Relaxed crystal structures

PdSn2 (Pa-3), relaxed in r2SCAN:
{"group": "Pa-3", "cell": {"a": 6.552}, "sites": [["Pd", "4a", 0, 0, 0], ["Sn", "8c", 0.3676, 0.3676, 0.3676]]}

PdSn2 (Cmce), relaxed in r2SCAN:
{"group": "Cmce", "cell": {"a": 5.09, "b": 7.189, "c": 7.242}, "sites": [["Pd", "4a", 0, 0, 0], ["Sn", "8f", 0, 0.1496, 0.3659]]}

PdBi2 (Pa-3), relaxed in r2SCAN:
{"group": "Pa-3", "cell": {"a": 6.773}, "sites": [["Pd", "4a", 0, 0, 0], ["Bi", "8c", 0.3691, 0.3691, 0.3691]]}

Pd2P (Pa-3), relaxed in r2SCAN:
{"group": "Pa-3", "cell": {"a": 5.746}, "sites": [["P", "4a", 0, 0, 0], ["Pd", "8c", 0.3472, 0.3472, 0.3472]]}

PdSi2 (Pa-3), relaxed in r2SCAN:
{"group": "Pa-3", "cell": {"a": 5.882}, "sites": [["Pd", "4a", 0, 0, 0], ["Si", "8c", 0.3838, 0.3838, 0.3838]]}

PdSiSe (P213), relaxed in r2SCAN:
{"group": "P2_13", "cell": {"a": 5.981}, "sites": [["Pd", "4a", 0.9847, 0.9847, 0.9847], ["Si", "4a", 0.3915, 0.3915, 0.3915], ["Se", "4a", 0.619, 0.619, 0.619]]}
